Relaxed structures from a DFT study of Al(CH3)Cl2 adsorbed on Rh(111)

They can include metastable forms and reference structures, such as a clean host or a free molecule. Learned potentials proposed many of the starting structures, and made any amorphous part.

A slab (AlCCl2H3Rh64), relaxed in rev-vdW-DF2 with the first 32 atoms held:
71
Lattice="10.7803 0 0 -5.3901 9.336 0 0 0 25" pbc="T T F"
Rh 0 1.556 6
Rh 2.695 1.556 6
Rh 5.39 1.556 6
Rh 8.085 1.556 6
Rh -1.347 3.89 6
Rh 1.347 3.89 6
Rh 4.043 3.89 6
Rh 6.738 3.89 6
Rh -2.695 6.224 6
Rh 0 6.224 6
Rh 2.695 6.224 6
Rh 5.39 6.224 6
Rh -4.043 8.558 6
Rh -1.348 8.558 6
Rh 1.348 8.558 6
Rh 4.043 8.558 6
Rh 1.347 0.778 8.2
Rh 4.043 0.778 8.2
Rh 6.738 0.778 8.2
Rh 9.433 0.778 8.2
Rh 0 3.112 8.2
Rh 2.695 3.112 8.2
Rh 5.39 3.112 8.2
Rh 8.085 3.112 8.2
Rh -1.347 5.446 8.2
Rh 1.347 5.446 8.2
Rh 4.043 5.446 8.2
Rh 6.738 5.446 8.2
Rh -2.695 7.78 8.2
Rh 0 7.78 8.2
Rh 2.695 7.78 8.2
Rh 5.39 7.78 8.2
Rh 6.74 2.337 10.35
Rh -0.002 0.002 10.361
Rh 2.693 -0.001 10.356
Rh 5.381 0.001 10.369
Rh 8.082 0.009 10.362
Rh 1.339 2.341 10.359
Rh 4.04 2.34 10.362
Rh -1.358 2.352 10.378
Rh -2.698 4.679 10.411
Rh -0.021 4.672 10.38
Rh 2.689 4.672 10.364
Rh 5.39 4.68 10.352
Rh -4.035 6.994 10.385
Rh -1.362 6.993 10.38
Rh 1.337 7.004 10.365
Rh 4.048 7.002 10.367
Rh -0.001 1.547 12.519
Rh 8.067 1.548 12.522
Rh 2.69 1.567 12.522
Rh 5.384 1.57 12.531
Rh 1.363 3.898 12.524
Rh 4.035 3.894 12.528
Rh 6.692 3.872 12.528
Rh 0.024 6.236 12.52
Rh 2.692 6.231 12.53
Rh 5.365 6.23 12.541
Rh -4.071 8.586 12.516
Rh -1.337 8.584 12.52
Rh 1.349 8.565 12.529
Rh 4.03 8.565 12.529
Rh -1.322 3.875 12.627
Rh -2.702 6.299 12.728
Al 7.615 4.78 14.609
H -1.641 7.693 14.691
C -2.47 6.961 14.783
Cl -1.241 3.704 15.086
H -3.364 7.482 15.152
H -2.086 6.319 15.61
Cl 6.299 4.678 16.27

A slab (AlCCl2H3Rh64), relaxed in rev-vdW-DF2 with the first 32 atoms held:
71
Lattice="10.7803 0 0 -5.3901 9.336 0 0 0 25" pbc="T T F"
Rh 0 1.556 6
Rh 2.695 1.556 6
Rh 5.39 1.556 6
Rh 8.085 1.556 6
Rh -1.347 3.89 6
Rh 1.347 3.89 6
Rh 4.043 3.89 6
Rh 6.738 3.89 6
Rh -2.695 6.224 6
Rh 0 6.224 6
Rh 2.695 6.224 6
Rh 5.39 6.224 6
Rh -4.043 8.558 6
Rh -1.348 8.558 6
Rh 1.348 8.558 6
Rh 4.043 8.558 6
Rh 1.347 0.778 8.2
Rh 4.043 0.778 8.2
Rh 6.738 0.778 8.2
Rh 9.433 0.778 8.2
Rh 0 3.112 8.2
Rh 2.695 3.112 8.2
Rh 5.39 3.112 8.2
Rh 8.085 3.112 8.2
Rh -1.347 5.446 8.2
Rh 1.347 5.446 8.2
Rh 4.043 5.446 8.2
Rh 6.738 5.446 8.2
Rh -2.695 7.78 8.2
Rh 0 7.78 8.2
Rh 2.695 7.78 8.2
Rh 5.39 7.78 8.2
Rh 0.001 0.001 10.362
Rh 8.075 0.001 10.364
Rh -1.352 2.344 10.362
Rh 1.345 2.338 10.361
Rh 4.039 2.335 10.359
Rh 6.731 2.338 10.365
Rh -2.695 4.67 10.351
Rh -0.009 4.683 10.377
Rh 2.687 4.674 10.36
Rh 5.387 4.673 10.362
Rh -4.045 7.011 10.352
Rh -1.347 7.01 10.419
Rh 1.331 7.005 10.38
Rh 4.035 7.004 10.365
Rh -2.692 9.33 10.376
Rh -0.012 9.331 10.38
Rh -0.014 1.561 12.527
Rh 2.674 1.581 12.52
Rh 5.398 1.581 12.521
Rh 8.083 1.563 12.53
Rh -1.367 3.88 12.524
Rh 1.35 3.875 12.52
Rh 4.039 3.897 12.525
Rh 6.729 3.901 12.531
Rh -2.732 6.214 12.545
Rh 2.715 6.232 12.524
Rh 5.387 6.227 12.528
Rh -4.077 8.561 12.528
Rh 1.368 8.577 12.523
Rh 4.038 8.566 12.529
Rh 0.024 6.205 12.625
Rh -1.362 8.601 12.622
Al -1.852 6.743 14.79
Cl 0.284 5.982 15.037
Cl -1.449 8.979 15.027
H 7.683 5.008 16.203
H 6.797 6.555 16.193
C -2.984 6.101 16.253
H -2.532 6.366 17.222

A slab (AlCCl2H3Rh64), relaxed in rev-vdW-DF2 with the first 32 atoms held:
71
Lattice="10.7803 0 0 -5.3901 9.336 0 0 0 25" pbc="T T F"
Rh 0 1.556 6
Rh 2.695 1.556 6
Rh 5.39 1.556 6
Rh 8.085 1.556 6
Rh -1.347 3.89 6
Rh 1.347 3.89 6
Rh 4.043 3.89 6
Rh 6.738 3.89 6
Rh -2.695 6.224 6
Rh 0 6.224 6
Rh 2.695 6.224 6
Rh 5.39 6.224 6
Rh -4.043 8.558 6
Rh -1.348 8.558 6
Rh 1.348 8.558 6
Rh 4.043 8.558 6
Rh 1.347 0.778 8.2
Rh 4.043 0.778 8.2
Rh 6.738 0.778 8.2
Rh 9.433 0.778 8.2
Rh 0 3.112 8.2
Rh 2.695 3.112 8.2
Rh 5.39 3.112 8.2
Rh 8.085 3.112 8.2
Rh -1.347 5.446 8.2
Rh 1.347 5.446 8.2
Rh 4.043 5.446 8.2
Rh 6.738 5.446 8.2
Rh -2.695 7.78 8.2
Rh 0 7.78 8.2
Rh 2.695 7.78 8.2
Rh 5.39 7.78 8.2
Rh 2.689 0 10.362
Rh 5.384 0.004 10.365
Rh 8.079 0.008 10.364
Rh 10.775 0.005 10.365
Rh 1.338 2.338 10.36
Rh 4.04 2.337 10.359
Rh 6.737 2.347 10.381
Rh 9.422 2.347 10.38
Rh -0.018 4.668 10.377
Rh 2.69 4.668 10.361
Rh 5.397 4.668 10.376
Rh 8.078 4.663 10.419
Rh -1.349 7.001 10.352
Rh 1.337 7.001 10.362
Rh 4.042 7.001 10.362
Rh 6.729 6.999 10.352
Rh 0.003 1.535 12.524
Rh 5.372 1.537 12.522
Rh 8.078 1.529 12.523
Rh 2.688 1.556 12.525
Rh 1.362 3.896 12.52
Rh 4.011 3.896 12.52
Rh -0.001 6.246 12.524
Rh 2.684 6.233 12.527
Rh -2.705 6.261 12.545
Rh 5.37 6.252 12.528
Rh -4.047 8.56 12.528
Rh -1.361 8.56 12.531
Rh 1.34 8.557 12.53
Rh 4.033 8.558 12.529
Rh -1.319 3.878 12.625
Rh 6.694 3.882 12.623
Al -2.717 5.234 14.79
Cl -0.996 3.758 15.037
Cl 6.323 3.776 15.027
H -3.609 7.173 16.203
H -1.826 7.176 16.2
C -2.716 6.532 16.256
H -2.714 6.007 17.224

A slab (AlCCl2H3Rh64), relaxed in rev-vdW-DF2 with the first 32 atoms held:
71
Lattice="10.7803 0 0 -5.3901 9.336 0 0 0 25" pbc="T T F"
Rh 0 1.556 6
Rh 2.695 1.556 6
Rh 5.39 1.556 6
Rh 8.085 1.556 6
Rh -1.347 3.89 6
Rh 1.347 3.89 6
Rh 4.043 3.89 6
Rh 6.738 3.89 6
Rh -2.695 6.224 6
Rh 0 6.224 6
Rh 2.695 6.224 6
Rh 5.39 6.224 6
Rh -4.043 8.558 6
Rh -1.348 8.558 6
Rh 1.348 8.558 6
Rh 4.043 8.558 6
Rh 1.347 0.778 8.2
Rh 4.043 0.778 8.2
Rh 6.738 0.778 8.2
Rh 9.433 0.778 8.2
Rh 0 3.112 8.2
Rh 2.695 3.112 8.2
Rh 5.39 3.112 8.2
Rh 8.085 3.112 8.2
Rh -1.347 5.446 8.2
Rh 1.347 5.446 8.2
Rh 4.043 5.446 8.2
Rh 6.738 5.446 8.2
Rh -2.695 7.78 8.2
Rh 0 7.78 8.2
Rh 2.695 7.78 8.2
Rh 5.39 7.78 8.2
Rh 4.045 2.337 10.35
Rh 2.686 0.001 10.369
Rh 5.387 0.009 10.362
Rh 8.083 0.002 10.361
Rh 10.778 -0.001 10.357
Rh 1.345 2.34 10.362
Rh 9.424 2.34 10.358
Rh 6.727 2.352 10.378
Rh -0.006 4.672 10.364
Rh 2.695 4.68 10.352
Rh 5.387 4.679 10.412
Rh 8.064 4.672 10.38
Rh -1.358 7.004 10.365
Rh 1.353 7.002 10.367
Rh 4.05 6.994 10.385
Rh 6.724 6.993 10.38
Rh 5.372 1.548 12.522
Rh 8.085 1.547 12.519
Rh -0.005 1.566 12.522
Rh 2.689 1.57 12.531
Rh -1.332 3.897 12.524
Rh 1.34 3.894 12.528
Rh 3.997 3.872 12.529
Rh -2.671 6.236 12.52
Rh -0.002 6.231 12.53
Rh 2.67 6.229 12.541
Rh -4.032 8.584 12.521
Rh -1.346 8.565 12.529
Rh 1.335 8.565 12.529
Rh 4.013 8.585 12.515
Rh 6.764 3.875 12.627
Rh 5.383 6.299 12.728
Al 4.926 4.776 14.609
H -4.349 7.711 14.686
C 5.616 6.963 14.78
Cl 6.854 3.707 15.086
H 4.717 7.468 15.159
H 6.019 6.322 15.598
Cl 3.618 4.678 16.277

A slab (AlCCl2H3Rh64), relaxed in rev-vdW-DF2 with the first 32 atoms held:
71
Lattice="10.7803 0 0 -5.3901 9.336 0 0 0 25" pbc="T T F"
Rh 0 1.556 6
Rh 2.695 1.556 6
Rh 5.39 1.556 6
Rh 8.085 1.556 6
Rh -1.347 3.89 6
Rh 1.347 3.89 6
Rh 4.043 3.89 6
Rh 6.738 3.89 6
Rh -2.695 6.224 6
Rh 0 6.224 6
Rh 2.695 6.224 6
Rh 5.39 6.224 6
Rh -4.043 8.558 6
Rh -1.348 8.558 6
Rh 1.348 8.558 6
Rh 4.043 8.558 6
Rh 1.347 0.778 8.2
Rh 4.043 0.778 8.2
Rh 6.738 0.778 8.2
Rh 9.433 0.778 8.2
Rh 0 3.112 8.2
Rh 2.695 3.112 8.2
Rh 5.39 3.112 8.2
Rh 8.085 3.112 8.2
Rh -1.347 5.446 8.2
Rh 1.347 5.446 8.2
Rh 4.043 5.446 8.2
Rh 6.738 5.446 8.2
Rh -2.695 7.78 8.2
Rh 0 7.78 8.2
Rh 2.695 7.78 8.2
Rh 5.39 7.78 8.2
Rh 6.723 7.007 10.343
Rh 5.384 0.001 10.369
Rh 8.073 0.002 10.365
Rh 10.776 0 10.365
Rh 1.342 2.338 10.364
Rh 4.042 2.338 10.364
Rh 6.733 2.349 10.388
Rh 9.425 2.343 10.363
Rh -0.01 4.676 10.376
Rh 2.693 4.67 10.364
Rh 5.403 4.664 10.394
Rh 8.081 4.668 10.364
Rh -1.341 7.004 10.365
Rh 1.325 6.994 10.397
Rh 4.037 6.998 10.366
Rh -2.698 9.333 10.365
Rh 8.086 1.536 12.527
Rh -0.004 1.552 12.529
Rh 2.687 1.558 12.528
Rh 5.378 1.555 12.528
Rh -1.341 3.871 12.52
Rh 1.355 3.878 12.522
Rh 4.026 3.891 12.533
Rh 2.7 6.227 12.532
Rh 5.372 6.248 12.531
Rh -2.721 6.258 12.485
Rh -4.058 8.568 12.533
Rh -1.361 8.578 12.537
Rh 1.341 8.566 12.532
Rh 4.034 8.561 12.53
Rh 6.742 3.898 12.634
Rh -0.011 6.22 12.631
Al -2.613 6.031 14.877
Cl 7.192 3.951 15.044
Cl -0.327 5.777 15.031
H 6.441 7.32 16.245
C -3.252 7.176 16.323
H -2.768 8.164 16.273
H -3.029 6.729 17.304
